Relaxed point defects in CaGdO2 (R-3m)

Each is one defect in a periodic cell, named by the atoms that it adds and removes. Nearby atoms may have rearranged, and its site needn't be the most stable one. Unless it was free, the lattice is the bulk crystal's, which may come from another functional.

One O vacancy (Ca16Gd16O31, net moment 0.6 μB), relaxed in r2SCAN:
63
Lattice="6.7893 -3.8963 -5.6717 0 11.7065 -0.0121 13.5786 -23.4129 0.0242" pbc="T T T"
Ca 18.678 -18.529 -5.656
Ca 16.98 -15.601 -5.659
Ca 15.288 -12.688 -5.655
Ca 6.79 -3.896 -5.655
Ca 10.174 -3.891 -5.67
Ca 11.869 -0.981 -5.671
Ca 8.484 4.882 -5.677
Ca 15.313 -18.513 -5.633
Ca 13.58 -9.806 -5.629
Ca 11.844 -6.803 -5.645
O 16.978 -17.561 -4.298
O 15.27 -14.628 -4.262
O 18.644 -14.611 -4.321
O 13.578 -11.731 -4.266
O 16.984 -11.701 -4.266
O 11.862 -8.785 -4.289
O 15.283 -8.784 -4.278
O 10.203 -5.85 -4.328
O 13.591 -5.83 -4.287
O 8.493 -2.9 -4.32
O 11.875 -2.915 -4.268
O 10.178 -0.001 -4.262
O 6.806 0.056 -4.31
O 5.099 2.943 -4.263
O 8.471 2.938 -4.271
O 6.795 5.842 -4.337
Gd 15.283 -22.429 -2.81
Gd 16.951 -19.498 -2.817
Gd 15.297 -16.597 -2.825
Gd 13.572 -13.662 -2.82
Gd 8.492 -10.72 -2.83
Gd 11.898 -10.71 -2.822
Gd 10.183 -7.777 -2.829
Gd 13.561 -7.806 -2.848
Gd 6.787 -7.738 -2.812
Gd 5.103 -4.864 -2.833
Gd 8.522 -4.893 -2.837
Gd 11.882 -4.897 -2.837
Gd 3.409 -1.963 -2.831
Gd 10.14 -1.985 -2.829
Gd 6.755 -1.949 -2.843
Gd 5.101 0.967 -2.843
O 13.587 -21.471 -1.357
O 11.883 -18.531 -1.354
O 10.228 -15.612 -1.356
O 13.587 -15.608 -1.385
O 11.873 -12.695 -1.398
O 8.494 -12.642 -1.388
O 10.183 -9.762 -1.385
O 6.794 -9.749 -1.398
O 8.499 -6.873 -1.351
O 5.068 -0.933 -1.375
O 3.404 1.951 -1.395
O 5.054 4.839 -1.377
O 1.69 4.882 -1.387
O 3.366 7.796 -1.386
O 1.687 10.719 -1.413
Ca 11.888 -20.479 0.015
Ca 13.579 -17.547 0.006
Ca 3.395 -5.851 0.006
Ca 10.184 -5.852 0.002
Ca 6.788 -0.005 -0.002
Ca 1.689 2.932 -0.01
